Relaxed structures from a DFT study of these cases:
- methoxo(methyl)bis(methylcyclopentadienyl)hafnium adsorbed on a full inhibitor layer of acetylacetone (enol) (bound by Hacac → C5H7O2* + ½ H2; 2.5 per nm²) on bare Ru(0001)
- the reaction Hf(MeCp)2Me(OMe) → Hf(MeCp)2(OMe)* + Me* (Hf(MeCp)2Me(OMe) = methoxo(methyl)bis(methylcyclopentadienyl)hafnium) at a full inhibitor layer of acetylacetone (enol) (bound by Hacac → C5H7O2* + ½ H2; 2.5 per nm²) on bare Ru(0001)
- the reaction [C5H6O2]H* + Hf(MeCp)2Me(OMe) → [C5H6O2]Hf(MeCp)2(OMe)* + CH4 (Hf(MeCp)2Me(OMe) = methoxo(methyl)bis(methylcyclopentadienyl)hafnium) at a full inhibitor layer of acetylacetone (enol) (bound by Hacac → C5H7O2* + ½ H2; 2.5 per nm²) on bare Ru(0001)
- the reaction Hf(MeCp)2Me(OMe) → C14H19HfO* + H* (by C-H scission; Hf(MeCp)2Me(OMe) = methoxo(methyl)bis(methylcyclopentadienyl)hafnium) at a full inhibitor layer of acetylacetone (enol) (bound by Hacac → C5H7O2* + ½ H2; 2.5 per nm²) on bare Ru(0001)
- methoxo(methyl)bis(methylcyclopentadienyl)hafnium adsorbed on a full inhibitor layer of acetylacetone (enol) (bound by Hacac → C5H7O2* + ½ H2; 2.5 per nm²), less one molecule per cell, on bare Ru(0001)
- the reaction Hf(MeCp)2Me(OMe) → C14H19HfO* + H* (by C-H scission; Hf(MeCp)2Me(OMe) = methoxo(methyl)bis(methylcyclopentadienyl)hafnium) at a full inhibitor layer of acetylacetone (enol) (bound by Hacac → C5H7O2* + ½ H2; 2.5 per nm²), less one molecule per cell, on bare Ru(0001)
- the reaction [C5H6O2]H* + Hf(MeCp)2Me(OMe) → [C5H6O2]Hf(MeCp)2(OMe)* + CH4 (Hf(MeCp)2Me(OMe) = methoxo(methyl)bis(methylcyclopentadienyl)hafnium) at a full inhibitor layer of acetylacetone (enol) (bound by Hacac → C5H7O2* + ½ H2; 2.5 per nm²), less one molecule per cell, on bare Ru(0001)

They can include metastable forms and reference structures, such as a clean host or a free molecule. Learned potentials proposed many of the starting structures, and made any amorphous part.

A slab (C34H48HfO9Ru100), relaxed in r2SCAN+rVV10 with the first 50 atoms held:
192
Lattice="13.485 0 0 -6.7425 11.6784 0 0 0 30" pbc="T T F"
Ru 0 1.557 6
Ru 2.697 1.557 6
Ru 5.394 1.557 6
Ru 8.091 1.557 6
Ru 10.788 1.557 6
Ru -1.349 3.893 6
Ru 1.348 3.893 6
Ru 4.045 3.893 6
Ru 6.742 3.893 6
Ru 9.439 3.893 6
Ru -2.697 6.229 6
Ru 0 6.229 6
Ru 2.697 6.229 6
Ru 5.394 6.229 6
Ru 8.091 6.229 6
Ru -4.046 8.564 6
Ru -1.349 8.564 6
Ru 1.348 8.564 6
Ru 4.045 8.564 6
Ru 6.742 8.564 6
Ru -5.394 10.9 6
Ru -2.697 10.9 6
Ru 0 10.9 6
Ru 2.697 10.9 6
Ru 5.394 10.9 6
Ru 1.348 0.779 8.126
Ru 4.045 0.779 8.126
Ru 6.742 0.779 8.126
Ru 9.439 0.779 8.126
Ru 12.136 0.779 8.126
Ru 0 3.114 8.126
Ru 2.697 3.114 8.126
Ru 5.394 3.114 8.126
Ru 8.091 3.114 8.126
Ru 10.788 3.114 8.126
Ru -1.349 5.45 8.126
Ru 1.348 5.45 8.126
Ru 4.045 5.45 8.126
Ru 6.742 5.45 8.126
Ru 9.439 5.45 8.126
Ru -2.697 7.786 8.126
Ru 0 7.786 8.126
Ru 2.697 7.786 8.126
Ru 5.394 7.786 8.126
Ru 8.091 7.786 8.126
Ru -4.046 10.121 8.126
Ru -1.349 10.121 8.126
Ru 1.348 10.121 8.126
Ru 4.045 10.121 8.126
Ru 6.742 10.121 8.126
Ru 0 1.558 10.248
Ru 2.685 1.558 10.24
Ru 5.396 1.562 10.237
Ru 1.357 3.895 10.245
Ru -2.708 6.229 10.25
Ru 2.709 6.22 10.245
Ru 5.399 6.224 10.24
Ru -1.349 8.567 10.249
Ru 1.353 8.572 10.243
Ru -2.702 10.889 10.247
Ru 0.011 10.911 10.235
Ru 2.711 10.908 10.22
Ru 8.101 1.554 10.261
Ru 10.781 1.554 10.25
Ru -1.341 3.891 10.251
Ru 4.032 3.899 10.251
Ru 6.749 3.899 10.257
Ru 9.44 3.9 10.255
Ru 0.012 6.217 10.258
Ru 8.093 6.242 10.262
Ru -4.053 8.554 10.262
Ru 4.04 8.557 10.264
Ru 6.749 8.563 10.27
Ru -5.399 10.9 10.256
Ru 5.383 10.899 10.253
Ru 5.412 3.126 12.248
Ru -0.003 7.781 12.25
Ru 1.315 0.783 12.321
Ru 4.034 0.794 12.276
Ru 6.694 0.788 12.283
Ru 12.141 0.782 12.304
Ru 2.727 3.048 12.336
Ru -0.012 3.103 12.273
Ru 8.089 3.122 12.319
Ru 10.844 3.103 12.276
Ru -1.326 5.43 12.269
Ru 6.754 5.434 12.281
Ru 9.484 5.424 12.349
Ru -2.646 7.777 12.293
Ru 2.678 7.816 12.296
Ru 5.388 7.772 12.315
Ru -4.031 10.118 12.3
Ru -1.342 10.135 12.261
Ru 1.304 10.107 12.302
Ru 4.059 10.126 12.308
Ru 6.7 10.127 12.298
Ru 1.313 5.46 12.36
Ru 8.069 7.841 12.447
Ru 9.465 0.823 12.458
Ru 4.098 5.389 12.454
H 5.305 10.96 13.406
H 3.98 0.848 14.141
C 3.556 1.931 14.181
O 6.703 0.682 14.396
O 1.408 0.974 14.449
C 4.836 5.873 14.434
C 2.338 6.293 14.442
O 2.578 7.608 14.408
O -2.696 7.702 14.406
C 0.703 10.09 14.401
C 0.972 11.493 14.418
C 9.055 0.348 14.532
C 9.337 1.744 14.456
O 8.246 2.658 14.511
C 3.487 5.413 14.532
C 9.85 5.513 14.509
C 1.007 5.794 14.525
C -3.783 6.932 14.46
O 5.068 7.278 14.508
C 8.258 8.985 14.512
H -3.309 9.106 14.55
O -4.07 9.782 14.478
H 7.441 2.043 14.571
H 11.019 3.128 14.635
H 6.895 5.135 14.576
C 8.413 7.575 14.584
H 4.122 7.651 14.558
H -0.34 9.846 14.632
H 4.306 2.504 14.731
H -2.634 5.206 14.809
H 0.243 6.529 14.781
C 2.302 1.812 14.884
H 3.307 4.426 14.93
H 1.415 9.421 14.875
H 6.951 10.649 14.927
H 0.87 4.814 14.975
H 9.057 4.942 14.983
H 7.606 7.021 15.04
H 3.073 11.37 14.952
C 5.933 5.107 15.115
C 10.542 2.286 15.156
H 5.667 4.054 15.204
H 11.294 1.508 15.255
H 6.272 9.045 15.306
C 7.173 9.652 15.301
H 0.259 1.142 15.531
H 3.891 9.475 15.583
C 2.036 2.522 16.099
H 6.109 5.521 16.117
H 10.257 2.647 16.154
H 7.541 9.764 16.331
O -0.086 1.535 16.392
H 2.795 3.174 16.508
C 3.709 9.856 16.585
H -0.55 8.464 16.684
C 0.871 2.365 16.797
H 3.861 7.051 16.861
H 1.164 6.454 16.96
H -0.62 10.204 16.977
H 7.355 0.715 17.125
H 4.412 10.547 17.053
H 9.115 0.636 17.225
O 2.67 9.458 17.225
C -0.54 9.228 17.469
C 8.207 0.836 17.796
H -0.355 3.677 17.918
C 3.927 6.766 17.911
H 4.277 5.73 17.951
C 1.339 6.674 18.004
H 8.238 1.885 18.106
C 0.552 3.082 18.057
H -1.457 9.093 18.054
H 1.36 3.744 18.359
H 4.687 7.391 18.384
C 2.607 6.892 18.592
Hf 1.344 9.101 18.689
H 0.345 2.365 18.855
H -0.72 6.727 18.853
C 0.344 6.825 19.004
C 1.361 11.614 18.982
H -0.829 11.343 19.215
H 3.488 11.259 19.537
C 0.167 11.135 19.571
C 2.439 11.095 19.744
C 2.387 7.225 19.952
C 0.99 7.158 20.211
H 3.16 7.443 20.674
C 0.502 10.324 20.681
C 1.914 10.302 20.79
H 0.513 7.339 21.162
H -0.197 9.822 21.333
H 2.486 9.775 21.538

A slab (C34H48HfO9Ru100), relaxed in r2SCAN+rVV10 with the first 50 atoms held:
192
Lattice="13.485 0 0 -6.7425 11.6784 0 0 0 30" pbc="T T F"
Ru 0 1.557 6
Ru 2.697 1.557 6
Ru 5.394 1.557 6
Ru 8.091 1.557 6
Ru 10.788 1.557 6
Ru -1.349 3.893 6
Ru 1.348 3.893 6
Ru 4.045 3.893 6
Ru 6.742 3.893 6
Ru 9.439 3.893 6
Ru -2.697 6.229 6
Ru 0 6.229 6
Ru 2.697 6.229 6
Ru 5.394 6.229 6
Ru 8.091 6.229 6
Ru -4.046 8.564 6
Ru -1.349 8.564 6
Ru 1.348 8.564 6
Ru 4.045 8.564 6
Ru 6.742 8.564 6
Ru -5.394 10.9 6
Ru -2.697 10.9 6
Ru 0 10.9 6
Ru 2.697 10.9 6
Ru 5.394 10.9 6
Ru 1.348 0.779 8.126
Ru 4.045 0.779 8.126
Ru 6.742 0.779 8.126
Ru 9.439 0.779 8.126
Ru 12.136 0.779 8.126
Ru 0 3.114 8.126
Ru 2.697 3.114 8.126
Ru 5.394 3.114 8.126
Ru 8.091 3.114 8.126
Ru 10.788 3.114 8.126
Ru -1.349 5.45 8.126
Ru 1.348 5.45 8.126
Ru 4.045 5.45 8.126
Ru 6.742 5.45 8.126
Ru 9.439 5.45 8.126
Ru -2.697 7.786 8.126
Ru 0 7.786 8.126
Ru 2.697 7.786 8.126
Ru 5.394 7.786 8.126
Ru 8.091 7.786 8.126
Ru -4.046 10.121 8.126
Ru -1.349 10.121 8.126
Ru 1.348 10.121 8.126
Ru 4.045 10.121 8.126
Ru 6.742 10.121 8.126
Ru 2.686 1.562 10.238
Ru 5.402 1.555 10.247
Ru 1.356 3.898 10.25
Ru -2.7 6.227 10.245
Ru 2.709 6.219 10.247
Ru 5.396 6.223 10.236
Ru -1.345 8.573 10.245
Ru 1.347 8.571 10.246
Ru -2.7 10.885 10.242
Ru 2.693 10.907 10.243
Ru 5.386 10.906 10.214
Ru 0 1.556 10.251
Ru 8.1 1.551 10.268
Ru 10.777 1.553 10.257
Ru -1.343 3.889 10.251
Ru 4.032 3.899 10.253
Ru 6.745 3.898 10.253
Ru 9.441 3.897 10.255
Ru 0.014 6.223 10.254
Ru 8.098 6.242 10.271
Ru -4.052 8.558 10.26
Ru 4.046 8.557 10.261
Ru 6.751 8.562 10.272
Ru -5.391 10.9 10.262
Ru 0.007 10.91 10.254
Ru 5.41 3.127 12.25
Ru 1.331 0.783 12.319
Ru 4.038 0.786 12.284
Ru 6.703 0.772 12.317
Ru 12.138 0.763 12.313
Ru -0.015 3.109 12.275
Ru 2.725 3.054 12.34
Ru 8.078 3.129 12.307
Ru 10.848 3.107 12.283
Ru -1.32 5.427 12.265
Ru 6.747 5.433 12.276
Ru 9.482 5.431 12.344
Ru -2.641 7.784 12.287
Ru -0.013 7.8 12.253
Ru 2.676 7.816 12.283
Ru 5.396 7.765 12.305
Ru -4.026 10.119 12.311
Ru -1.346 10.124 12.26
Ru 1.329 10.106 12.313
Ru 4.055 10.141 12.294
Ru 6.719 10.138 12.29
Ru 1.31 5.468 12.37
Ru 8.081 7.797 12.373
Ru 9.436 0.834 12.497
Ru 4.106 5.399 12.466
C 5.367 10.912 13.938
H 3.976 0.863 14.126
C 3.559 1.953 14.165
H 4.494 10.284 14.278
H 6.268 10.333 14.254
C 9.315 1.852 14.43
C 4.839 5.936 14.44
C 2.334 6.333 14.436
C -3.837 6.968 14.416
O -2.707 7.692 14.4
O 2.568 7.651 14.38
H 12.097 0.149 14.549
O 6.706 0.727 14.49
O 1.424 0.965 14.453
O 8.198 2.741 14.482
H 10.978 3.275 14.543
C 3.493 5.468 14.537
C 9.755 5.55 14.499
C 1.009 5.831 14.548
O 5.074 7.346 14.51
H -3.215 9.023 14.524
C 9.055 0.452 14.609
H 7.409 2.111 14.559
H 6.895 5.214 14.606
H 4.134 7.717 14.564
H 4.308 2.53 14.712
C 8.405 7.684 14.65
O -3.945 9.769 14.682
C 0.981 11.584 14.656
H -2.74 5.239 14.824
H 0.242 6.563 14.799
H 1.502 9.488 14.792
H -0.269 9.887 14.795
C 2.301 1.85 14.855
H 3.324 4.484 14.947
H 0.881 4.851 14.998
H 8.946 5.01 14.98
C -5.039 9.042 14.973
C 10.49 2.473 15.12
C 5.931 5.175 15.135
H 7.572 7.129 15.057
C 0.733 10.22 15.07
H 3.089 11.533 15.067
H 5.668 4.12 15.212
H 11.257 1.738 15.331
H 0.27 1.217 15.459
H -6.034 10.728 15.846
H 5.039 0.234 15.908
H 3.576 9.533 15.916
C 2.01 2.6 16.041
H 6.561 9.172 15.99
C 7.539 9.652 15.978
H 10.158 2.922 16.066
H 6.087 5.583 16.143
H -1.71 8.821 16.122
O -0.121 1.636 16.295
H 2.76 3.268 16.441
H -3.287 11.404 16.471
C 0.826 2.477 16.707
H 6.832 2.003 16.822
H 2.223 7.391 16.778
C -2.28 11.666 16.803
C 3.206 9.393 16.92
H 10.847 0.357 16.983
H -5.473 9.483 16.956
C -1.444 9.213 17.092
H 4.397 0.882 17.424
C 2.501 8.244 17.379
Hf 0.858 10.158 17.476
O 7.813 0.386 17.615
C -1.66 10.539 17.557
C 7.348 1.694 17.738
H -0.435 3.846 17.714
H 8.183 2.381 17.912
C 0.459 3.25 17.92
C 3.364 10.292 17.994
C 4.087 11.595 17.978
H -0.566 7.42 18.069
C -0.845 8.462 18.127
H 1.266 3.911 18.228
H 5.128 11.463 18.289
H 6.643 1.786 18.574
H 10.361 0.634 18.653
H 0.209 2.572 18.74
C 2.218 8.439 18.74
C -1.175 10.592 18.884
C 2.704 9.719 19.112
C -0.663 9.322 19.239
H 1.687 7.753 19.381
H -1.171 11.473 19.51
H 2.631 10.169 20.093
H -0.236 9.057 20.193

A slab (C34H48HfO9Ru100), relaxed in r2SCAN+rVV10 with the first 50 atoms held:
192
Lattice="13.485 0 0 -6.7425 11.6784 0 0 0 30" pbc="T T F"
Ru 0 1.557 6
Ru 2.697 1.557 6
Ru 5.394 1.557 6
Ru 8.091 1.557 6
Ru 10.788 1.557 6
Ru -1.349 3.893 6
Ru 1.348 3.893 6
Ru 4.045 3.893 6
Ru 6.742 3.893 6
Ru 9.439 3.893 6
Ru -2.697 6.229 6
Ru 0 6.229 6
Ru 2.697 6.229 6
Ru 5.394 6.229 6
Ru 8.091 6.229 6
Ru -4.046 8.564 6
Ru -1.349 8.564 6
Ru 1.348 8.564 6
Ru 4.045 8.564 6
Ru 6.742 8.564 6
Ru -5.394 10.9 6
Ru -2.697 10.9 6
Ru 0 10.9 6
Ru 2.697 10.9 6
Ru 5.394 10.9 6
Ru 1.348 0.779 8.126
Ru 4.045 0.779 8.126
Ru 6.742 0.779 8.126
Ru 9.439 0.779 8.126
Ru 12.136 0.779 8.126
Ru 0 3.114 8.126
Ru 2.697 3.114 8.126
Ru 5.394 3.114 8.126
Ru 8.091 3.114 8.126
Ru 10.788 3.114 8.126
Ru -1.349 5.45 8.126
Ru 1.348 5.45 8.126
Ru 4.045 5.45 8.126
Ru 6.742 5.45 8.126
Ru 9.439 5.45 8.126
Ru -2.697 7.786 8.126
Ru 0 7.786 8.126
Ru 2.697 7.786 8.126
Ru 5.394 7.786 8.126
Ru 8.091 7.786 8.126
Ru -4.046 10.121 8.126
Ru -1.349 10.121 8.126
Ru 1.348 10.121 8.126
Ru 4.045 10.121 8.126
Ru 6.742 10.121 8.126
Ru 2.686 1.562 10.241
Ru 5.394 1.561 10.238
Ru 1.357 3.895 10.25
Ru -2.704 6.23 10.248
Ru 2.709 6.22 10.25
Ru 5.395 6.222 10.238
Ru -1.346 8.568 10.249
Ru 1.352 8.574 10.246
Ru -5.39 10.898 10.25
Ru -2.704 10.885 10.239
Ru 0.01 10.913 10.236
Ru 2.709 10.909 10.235
Ru 5.386 10.899 10.216
Ru -0.002 1.557 10.251
Ru 8.099 1.553 10.261
Ru 10.779 1.553 10.26
Ru -1.344 3.892 10.252
Ru 4.03 3.901 10.253
Ru 6.746 3.899 10.252
Ru 9.442 3.896 10.255
Ru 0.009 6.22 10.259
Ru 8.095 6.24 10.27
Ru -4.052 8.559 10.261
Ru 4.046 8.555 10.267
Ru 6.752 8.558 10.277
Ru 5.409 3.131 12.246
Ru 1.334 0.775 12.318
Ru 4.024 0.78 12.288
Ru 6.69 0.786 12.287
Ru 12.138 0.765 12.31
Ru 2.724 3.05 12.344
Ru -0.017 3.113 12.275
Ru 8.08 3.124 12.313
Ru 10.845 3.106 12.283
Ru -1.327 5.427 12.269
Ru 6.748 5.432 12.276
Ru 9.478 5.432 12.34
Ru -2.658 7.801 12.3
Ru -0.004 7.784 12.253
Ru 2.677 7.816 12.299
Ru 5.399 7.764 12.31
Ru -4.035 10.131 12.281
Ru -1.364 10.137 12.26
Ru 1.297 10.11 12.315
Ru 4.074 10.132 12.302
Ru 6.73 10.133 12.291
Ru 1.313 5.46 12.361
Ru 8.094 7.813 12.38
Ru 9.451 0.834 12.482
Ru 4.1 5.396 12.475
C 5.417 10.891 13.953
H 3.977 0.85 14.145
C 3.538 1.932 14.189
H 6.358 10.404 14.305
H 12.133 0.221 14.418
O 6.7 0.684 14.402
C 4.854 5.913 14.439
C -3.821 6.963 14.438
O 2.581 7.627 14.416
O -2.701 7.684 14.403
C 0.759 10.112 14.442
H 4.587 10.297 14.394
C 0.991 11.522 14.446
O 1.413 0.919 14.451
C 9.303 1.816 14.469
O 8.183 2.694 14.494
C 9.766 5.54 14.49
C 1.027 5.798 14.531
C 2.353 6.311 14.46
O 5.083 7.325 14.507
C 9.056 0.414 14.579
H 7.395 2.052 14.554
H 10.993 3.202 14.612
H 6.913 5.181 14.576
C 3.508 5.444 14.558
H 4.139 7.694 14.562
H 4.275 2.516 14.742
C 8.419 7.669 14.711
H -0.274 9.839 14.676
H -2.723 5.217 14.787
H 0.254 6.521 14.788
H -3.21 9.063 14.802
C 2.286 1.787 14.887
H 1.498 9.463 14.905
H 3.341 4.456 14.962
H 0.896 4.812 14.969
H 8.965 4.994 14.98
H 7.56 7.082 14.999
H 3.079 11.474 15.028
C 5.955 5.153 15.12
C 10.467 2.426 15.187
H 5.691 4.099 15.211
O -3.92 9.687 15.205
C -5.005 8.943 15.284
H 11.205 1.673 15.444
H 0.286 1.069 15.488
H 6.461 8.995 15.992
H 3.59 9.501 15.998
C 1.993 2.484 16.104
H 10.108 2.898 16.111
H 6.137 5.569 16.121
H -0.84 8.129 16.232
C 7.426 9.457 16.19
H 7.359 10.544 16.152
O -0.1 1.434 16.354
H 2.733 3.151 16.523
H -0.583 11.178 16.715
C 0.829 2.283 16.791
H -1.942 6.96 16.916
H 4.026 7.056 16.98
C 3.78 9.274 17.037
H 1.025 6.038 17.117
C -1.314 7.819 17.165
H 7.721 9.19 17.213
H 9.608 0.283 17.318
H -1.964 8.629 17.496
H 11.335 0.464 17.639
C 4 7.969 17.559
C -0.263 11.198 17.761
H -0.431 3.556 17.929
C 10.411 0.008 18.004
H 6.755 0.55 18.011
C 0.801 6.582 18.025
O 0.829 10.348 17.953
C 0.473 2.955 18.066
C 3.817 10.205 18.102
C -0.31 7.459 18.208
H 1.273 3.603 18.415
Hf 1.811 8.769 18.42
H -1.109 10.901 18.392
H 0.248 2.207 18.831
H 10.181 0.44 18.98
C 4.164 8.087 18.953
C 1.493 6.483 19.262
C 4.003 9.457 19.303
H 2.366 5.879 19.449
C -0.253 7.938 19.532
H 4.341 7.279 19.646
H -0.932 8.663 19.96
C 0.874 7.362 20.188
H 4.108 9.879 20.292
H 1.153 7.505 21.221

A slab (C34H48HfO9Ru100), relaxed in r2SCAN+rVV10 with the first 50 atoms held:
192
Lattice="13.485 0 0 -6.7425 11.6784 0 0 0 30" pbc="T T F"
Ru 0 1.557 6
Ru 2.697 1.557 6
Ru 5.394 1.557 6
Ru 8.091 1.557 6
Ru 10.788 1.557 6
Ru -1.349 3.893 6
Ru 1.348 3.893 6
Ru 4.045 3.893 6
Ru 6.742 3.893 6
Ru 9.439 3.893 6
Ru -2.697 6.229 6
Ru 0 6.229 6
Ru 2.697 6.229 6
Ru 5.394 6.229 6
Ru 8.091 6.229 6
Ru -4.046 8.564 6
Ru -1.349 8.564 6
Ru 1.348 8.564 6
Ru 4.045 8.564 6
Ru 6.742 8.564 6
Ru -5.394 10.9 6
Ru -2.697 10.9 6
Ru 0 10.9 6
Ru 2.697 10.9 6
Ru 5.394 10.9 6
Ru 1.348 0.779 8.126
Ru 4.045 0.779 8.126
Ru 6.742 0.779 8.126
Ru 9.439 0.779 8.126
Ru 12.136 0.779 8.126
Ru 0 3.114 8.126
Ru 2.697 3.114 8.126
Ru 5.394 3.114 8.126
Ru 8.091 3.114 8.126
Ru 10.788 3.114 8.126
Ru -1.349 5.45 8.126
Ru 1.348 5.45 8.126
Ru 4.045 5.45 8.126
Ru 6.742 5.45 8.126
Ru 9.439 5.45 8.126
Ru -2.697 7.786 8.126
Ru 0 7.786 8.126
Ru 2.697 7.786 8.126
Ru 5.394 7.786 8.126
Ru 8.091 7.786 8.126
Ru -4.046 10.121 8.126
Ru -1.349 10.121 8.126
Ru 1.348 10.121 8.126
Ru 4.045 10.121 8.126
Ru 6.742 10.121 8.126
Ru -1.343 3.893 10.248
Ru 1.353 3.896 10.247
Ru 5.403 6.234 10.247
Ru 8.091 6.234 10.241
Ru -1.35 8.566 10.25
Ru 0.011 10.907 10.242
Ru 2.708 10.903 10.225
Ru 2.691 1.548 10.257
Ru 10.786 1.549 10.253
Ru -0.001 1.55 10.254
Ru 5.39 1.561 10.251
Ru 8.098 1.553 10.262
Ru 4.045 3.899 10.255
Ru 6.75 3.902 10.257
Ru 9.436 3.896 10.256
Ru -2.709 6.227 10.251
Ru 0.008 6.221 10.256
Ru 2.711 6.228 10.256
Ru -4.05 8.552 10.254
Ru 1.364 8.564 10.258
Ru 4.035 8.559 10.262
Ru 6.741 8.562 10.258
Ru -5.398 10.902 10.253
Ru -2.704 10.903 10.254
Ru 5.379 10.907 10.252
Ru 1.326 0.79 12.333
Ru 4.029 0.82 12.323
Ru 6.699 0.77 12.292
Ru 12.138 0.768 12.285
Ru -0.012 3.103 12.275
Ru 2.693 3.107 12.267
Ru 5.405 3.131 12.266
Ru 8.08 3.119 12.326
Ru 10.839 3.102 12.273
Ru -1.33 5.429 12.272
Ru 6.736 5.447 12.282
Ru -2.653 7.769 12.301
Ru -0.012 7.788 12.256
Ru 5.381 7.782 12.281
Ru -4.037 10.101 12.288
Ru -1.351 10.117 12.261
Ru 1.313 10.093 12.328
Ru 4.061 10.116 12.287
Ru 6.68 10.127 12.291
Ru 1.307 5.446 12.358
Ru 4.11 5.417 12.39
Ru 9.47 5.415 12.351
Ru 2.712 7.783 12.354
Ru 8.042 7.815 12.423
Ru 9.489 0.814 12.45
H -2.831 11.594 14.323
O 6.765 0.593 14.395
C 2.347 6.159 14.443
O 2.61 7.449 14.413
O -2.797 7.672 14.424
C 8.136 8.896 14.395
H 6.597 10.473 14.389
C 1.051 11.423 14.441
C 9.12 0.31 14.539
O 1.442 0.883 14.46
C 3.808 1.003 14.51
C 9.375 1.711 14.452
O 8.269 2.603 14.519
C 3.448 5.193 14.544
C 9.792 5.465 14.522
C 1.004 5.674 14.534
C -3.869 6.876 14.462
C 8.307 7.487 14.544
O -4.201 9.713 14.456
C 0.82 10.018 14.472
H 7.476 1.974 14.577
H 11.035 3.125 14.63
H 3.132 4.146 14.557
H -3.437 9.034 14.554
H -0.201 9.728 14.73
H 5.284 3.345 14.814
H -2.697 5.169 14.842
H 0.255 6.419 14.8
H 7.489 6.902 14.949
H 1.588 9.373 14.889
H 3.163 11.354 14.92
H 0.845 4.695 14.977
H 8.988 4.877 14.955
C 6.948 9.59 14.972
C 2.528 1.278 15.062
H 4.65 1.362 15.09
C 10.578 2.268 15.145
H 6.119 8.896 15.088
H 11.346 1.502 15.218
H 6.617 4.444 15.211
C 4.683 5.388 15.181
H 0.317 1.437 15.38
C 5.573 4.206 15.423
H 3.954 9.439 15.479
O 5.037 6.48 15.817
H 7.216 10.019 15.946
O 0.015 1.891 16.233
H 10.304 2.606 16.153
C 2.37 1.974 16.309
H 4.537 10.842 16.421
H 5.504 3.929 16.486
C 4.053 9.86 16.49
H -2.206 9.121 16.724
H -1.58 10.786 16.68
C 1.14 2.236 16.849
H 1.939 7.485 16.802
H 3.258 2.256 16.859
H 2.809 4.953 16.918
H 7.976 7.942 16.908
H 3.043 10.001 16.892
H -3.304 10.498 16.972
C -2.299 10.118 17.154
H 7.522 5.328 17.27
O 4.823 9.023 17.305
C 2.425 7.021 17.649
C 2.902 5.688 17.703
Hf 4.957 7.145 17.757
C 7.5 7.498 17.768
H 0.399 3.862 17.994
C 7.259 6.116 17.96
C 0.917 2.912 18.152
H -2.109 10.071 18.225
H 6.572 10.209 18.355
H 1.609 9.454 18.599
H 1.851 3.106 18.671
H 0.27 2.293 18.777
C 2.714 7.647 18.885
C 7.047 8.202 18.906
C 3.514 5.489 18.954
H -5.3 10.002 19.046
C 7.146 9.675 19.116
C 6.624 5.958 19.21
H 3.962 4.572 19.306
C 2.326 9.03 19.3
H 3.186 9.701 19.345
H 6.323 5.025 19.661
C 3.412 6.706 19.681
C 6.477 7.252 19.784
H 6.763 9.961 20.097
H 1.862 9.013 20.287
H 3.755 6.873 20.691
H 6.06 7.475 20.754
